Relaxed structures from a DFT study of CO adsorbed on Ru(0001) precovered with 9.8 CO per nm²

They can include metastable forms and reference structures, such as a clean host or a free molecule. Learned potentials proposed many of the starting structures, and made any amorphous part.

A slab (C11O11Ru64), relaxed in rev-vdW-DF2 with the first 32 atoms held:
86
Lattice="10.8425 0 0 -5.4212 9.3898 0 0 0 22.5" pbc="T T F"
Ru 0 1.565 6
Ru 2.711 1.565 6
Ru 5.421 1.565 6
Ru 8.132 1.565 6
Ru -1.355 3.912 6
Ru 1.355 3.912 6
Ru 4.066 3.912 6
Ru 6.777 3.912 6
Ru -2.711 6.26 6
Ru 0 6.26 6
Ru 2.711 6.26 6
Ru 5.421 6.26 6
Ru -4.066 8.607 6
Ru -1.355 8.607 6
Ru 1.355 8.607 6
Ru 4.066 8.607 6
Ru 1.355 0.783 8.138
Ru 4.066 0.783 8.138
Ru 6.777 0.783 8.138
Ru 9.487 0.783 8.138
Ru 0 3.13 8.138
Ru 2.711 3.13 8.138
Ru 5.421 3.13 8.138
Ru 8.132 3.13 8.138
Ru -1.355 5.477 8.138
Ru 1.355 5.477 8.138
Ru 4.066 5.477 8.138
Ru 6.777 5.477 8.138
Ru -2.711 7.825 8.138
Ru 0 7.825 8.138
Ru 2.711 7.825 8.138
Ru 5.421 7.825 8.138
Ru 0.007 1.561 10.241
Ru 5.43 1.566 10.244
Ru 0.007 6.241 10.24
Ru -2.706 6.253 10.245
Ru 2.72 6.255 10.244
Ru -1.366 8.615 10.242
Ru 1.375 8.611 10.241
Ru 2.716 1.551 10.251
Ru 8.142 1.55 10.251
Ru -1.339 3.913 10.25
Ru 1.348 3.914 10.251
Ru 4.086 3.915 10.257
Ru 6.771 3.916 10.26
Ru 5.429 6.242 10.257
Ru -4.05 8.61 10.251
Ru 4.062 8.616 10.252
Ru 0.001 7.823 12.327
Ru 1.384 0.767 12.424
Ru 4.053 0.768 12.421
Ru 6.803 0.771 12.426
Ru 9.472 0.772 12.404
Ru 2.739 3.143 12.359
Ru 8.119 3.137 12.363
Ru 0.003 3.152 12.412
Ru 5.426 3.169 12.356
Ru -1.33 5.463 12.425
Ru 1.342 5.464 12.421
Ru 4.099 5.46 12.357
Ru 6.745 5.455 12.357
Ru -2.704 7.845 12.42
Ru 2.718 7.847 12.426
Ru 5.425 7.799 12.36
C 5.443 1.466 13.847
C -2.619 6.289 13.844
C 2.64 6.307 13.849
C 0.05 1.563 13.867
C -0.013 4.696 13.949
C 2.665 0.034 13.953
C 2.666 9.368 13.95
C 2.783 3.175 14.28
C 8.083 3.153 14.284
C -0.015 7.823 14.257
C 5.419 7.759 14.281
O -0.006 1.566 15.048
O 5.421 1.687 15.011
O -2.82 6.196 15.008
O 2.811 6.2 15.017
O 2.704 0.009 15.13
O 0.003 4.691 15.127
O 2.705 9.382 15.127
O 2.791 3.183 15.428
O 8.076 3.154 15.431
O -0.023 7.823 15.404
O 5.416 7.754 15.428

A slab (C11O11Ru64), relaxed in rev-vdW-DF2 with the first 32 atoms held:
86
Lattice="10.8425 0 0 -5.4212 9.3898 0 0 0 22.5" pbc="T T F"
Ru 0 1.565 6
Ru 2.711 1.565 6
Ru 5.421 1.565 6
Ru 8.132 1.565 6
Ru -1.355 3.912 6
Ru 1.355 3.912 6
Ru 4.066 3.912 6
Ru 6.777 3.912 6
Ru -2.711 6.26 6
Ru 0 6.26 6
Ru 2.711 6.26 6
Ru 5.421 6.26 6
Ru -4.066 8.607 6
Ru -1.355 8.607 6
Ru 1.355 8.607 6
Ru 4.066 8.607 6
Ru 1.355 0.783 8.138
Ru 4.066 0.783 8.138
Ru 6.777 0.783 8.138
Ru 9.487 0.783 8.138
Ru 0 3.13 8.138
Ru 2.711 3.13 8.138
Ru 5.421 3.13 8.138
Ru 8.132 3.13 8.138
Ru -1.355 5.477 8.138
Ru 1.355 5.477 8.138
Ru 4.066 5.477 8.138
Ru 6.777 5.477 8.138
Ru -2.711 7.825 8.138
Ru 0 7.825 8.138
Ru 2.711 7.825 8.138
Ru 5.421 7.825 8.138
Ru 0.009 1.574 10.25
Ru 8.122 1.556 10.25
Ru -1.342 3.91 10.242
Ru 4.076 3.906 10.238
Ru 6.767 3.898 10.248
Ru -2.694 6.253 10.249
Ru 2.713 6.254 10.246
Ru -4.071 8.598 10.232
Ru 1.359 8.61 10.239
Ru 2.704 1.559 10.256
Ru 5.441 1.571 10.257
Ru 1.355 3.885 10.259
Ru -0.016 6.267 10.263
Ru 5.418 6.265 10.256
Ru -1.354 8.596 10.257
Ru 4.075 8.595 10.253
Ru -0.005 3.124 12.348
Ru -1.359 5.47 12.346
Ru 1.346 0.803 12.42
Ru 4.103 0.8 12.372
Ru 6.768 0.791 12.354
Ru 9.481 0.78 12.37
Ru 2.685 3.11 12.429
Ru 5.421 3.118 12.353
Ru 8.109 3.115 12.409
Ru 1.31 5.446 12.366
Ru 4.061 5.497 12.427
Ru 6.773 5.468 12.369
Ru -2.697 7.805 12.42
Ru -0.03 7.805 12.431
Ru 2.725 7.808 12.424
Ru 5.403 7.814 12.387
C 1.47 2.26 13.928
C 3.989 3.97 13.855
C -1.38 7.187 13.929
C 1.385 8.503 13.851
C -3.931 8.673 13.875
C 3.86 6.923 13.96
C 9.574 0.661 14.282
C 4.196 0.856 14.291
C 7.942 3.025 14.303
C 1.187 5.381 14.281
C 6.703 5.612 14.28
O 4.168 3.862 15.022
O 1.366 8.727 15.015
O 1.302 2.354 15.091
O -1.378 6.987 15.091
O 3.944 6.972 15.133
O -4.031 8.626 15.053
O 9.633 0.58 15.425
O 4.227 0.875 15.439
O 7.83 2.961 15.448
O 1.138 5.356 15.428
O 6.659 5.705 15.423

A slab (C11O11Ru64), relaxed in rev-vdW-DF2 with the first 32 atoms held:
86
Lattice="10.8425 0 0 -5.4212 9.3898 0 0 0 22.5" pbc="T T F"
Ru 0 1.565 6
Ru 2.711 1.565 6
Ru 5.421 1.565 6
Ru 8.132 1.565 6
Ru -1.355 3.912 6
Ru 1.355 3.912 6
Ru 4.066 3.912 6
Ru 6.777 3.912 6
Ru -2.711 6.26 6
Ru 0 6.26 6
Ru 2.711 6.26 6
Ru 5.421 6.26 6
Ru -4.066 8.607 6
Ru -1.355 8.607 6
Ru 1.355 8.607 6
Ru 4.066 8.607 6
Ru 1.355 0.783 8.138
Ru 4.066 0.783 8.138
Ru 6.777 0.783 8.138
Ru 9.487 0.783 8.138
Ru 0 3.13 8.138
Ru 2.711 3.13 8.138
Ru 5.421 3.13 8.138
Ru 8.132 3.13 8.138
Ru -1.355 5.477 8.138
Ru 1.355 5.477 8.138
Ru 4.066 5.477 8.138
Ru 6.777 5.477 8.138
Ru -2.711 7.825 8.138
Ru 0 7.825 8.138
Ru 2.711 7.825 8.138
Ru 5.421 7.825 8.138
Ru 2.721 1.563 10.246
Ru 5.42 1.556 10.245
Ru 8.148 1.555 10.243
Ru -1.362 3.926 10.245
Ru 1.365 3.905 10.245
Ru 6.784 3.918 10.245
Ru 2.722 6.255 10.245
Ru 5.428 6.252 10.245
Ru 1.34 8.606 10.245
Ru -0.007 1.545 10.257
Ru 4.059 3.917 10.258
Ru -2.71 6.242 10.252
Ru -0.006 6.263 10.267
Ru -4.068 8.608 10.257
Ru -1.34 8.616 10.252
Ru 4.08 8.623 10.257
Ru 1.329 0.769 12.424
Ru 4.07 0.77 12.356
Ru 6.746 0.762 12.409
Ru 9.486 0.783 12.354
Ru -0.02 3.125 12.36
Ru 5.411 3.136 12.363
Ru 2.707 3.153 12.425
Ru 8.134 3.165 12.409
Ru -1.367 5.481 12.365
Ru 1.374 5.466 12.418
Ru 4.043 5.468 12.426
Ru 6.79 5.479 12.356
Ru -2.684 7.809 12.377
Ru -0.009 7.832 12.365
Ru 2.705 7.845 12.36
Ru 5.42 7.854 12.424
C 2.665 1.557 13.839
C 0.084 6.212 13.827
C 5.404 6.303 13.839
C -5.293 9.316 13.932
C 2.655 4.73 13.952
C 6.407 0.599 14.276
C 0.083 3.068 14.276
C 5.238 3.236 14.27
C 8.106 3.52 14.279
C -2.627 7.777 14.295
C 2.806 7.788 14.277
O 2.826 1.473 15.012
O 5.56 6.206 15.011
O -0.056 6.292 15.003
O 10.8 0.025 15.095
O 2.66 4.725 15.131
O 6.211 0.502 15.409
O 0.165 3.041 15.421
O 5.138 3.293 15.412
O 8.092 3.727 15.415
O 2.871 7.732 15.422
O -2.613 7.769 15.443

A slab (C11O11Ru64), relaxed in rev-vdW-DF2 with the first 32 atoms held:
86
Lattice="10.8425 0 0 -5.4212 9.3898 0 0 0 22.5" pbc="T T F"
Ru 0 1.565 6
Ru 2.711 1.565 6
Ru 5.421 1.565 6
Ru 8.132 1.565 6
Ru -1.355 3.912 6
Ru 1.355 3.912 6
Ru 4.066 3.912 6
Ru 6.777 3.912 6
Ru -2.711 6.26 6
Ru 0 6.26 6
Ru 2.711 6.26 6
Ru 5.421 6.26 6
Ru -4.066 8.607 6
Ru -1.355 8.607 6
Ru 1.355 8.607 6
Ru 4.066 8.607 6
Ru 1.355 0.783 8.138
Ru 4.066 0.783 8.138
Ru 6.777 0.783 8.138
Ru 9.487 0.783 8.138
Ru 0 3.13 8.138
Ru 2.711 3.13 8.138
Ru 5.421 3.13 8.138
Ru 8.132 3.13 8.138
Ru -1.355 5.477 8.138
Ru 1.355 5.477 8.138
Ru 4.066 5.477 8.138
Ru 6.777 5.477 8.138
Ru -2.711 7.825 8.138
Ru 0 7.825 8.138
Ru 2.711 7.825 8.138
Ru 5.421 7.825 8.138
Ru -0.009 1.573 10.24
Ru 2.728 1.572 10.238
Ru -1.347 3.894 10.238
Ru 4.069 3.894 10.238
Ru 6.782 3.92 10.23
Ru 0.02 6.262 10.238
Ru 2.699 6.264 10.24
Ru -1.358 8.599 10.23
Ru 4.08 8.6 10.227
Ru 5.417 1.567 10.263
Ru 8.147 1.565 10.258
Ru 1.361 3.909 10.276
Ru -2.721 6.266 10.262
Ru 5.441 6.264 10.258
Ru -4.059 8.588 10.258
Ru 1.362 8.595 10.257
Ru 1.359 0.788 12.344
Ru 6.782 0.78 12.275
Ru -1.347 5.474 12.347
Ru 4.062 5.471 12.345
Ru 4.074 0.809 12.429
Ru 9.482 0.807 12.426
Ru -0.007 3.123 12.39
Ru 2.721 3.124 12.392
Ru 5.403 3.11 12.428
Ru 8.149 3.108 12.43
Ru 1.358 5.488 12.39
Ru 6.78 5.498 12.405
Ru -2.725 7.813 12.402
Ru 0.028 7.821 12.429
Ru 2.687 7.819 12.427
Ru 5.442 7.814 12.412
C 1.366 3.903 13.84
C 6.792 3.793 13.892
C 6.74 7.052 13.929
C 4.015 8.633 13.887
C -1.237 8.663 13.892
C 4.286 2.22 13.973
C 9.246 2.213 13.977
C 1.362 7.317 13.977
C 1.361 0.796 14.268
C -1.346 5.474 14.27
C 4.055 5.462 14.268
O 1.35 3.915 15.024
O 4.193 2.276 15.143
O 9.352 2.264 15.146
O 6.776 3.887 15.069
O -4.066 7.041 15.105
O 1.363 7.198 15.146
O -1.332 8.62 15.068
O 4.058 8.611 15.067
O 1.361 0.798 15.414
O -1.348 5.474 15.416
O 4.053 5.459 15.414
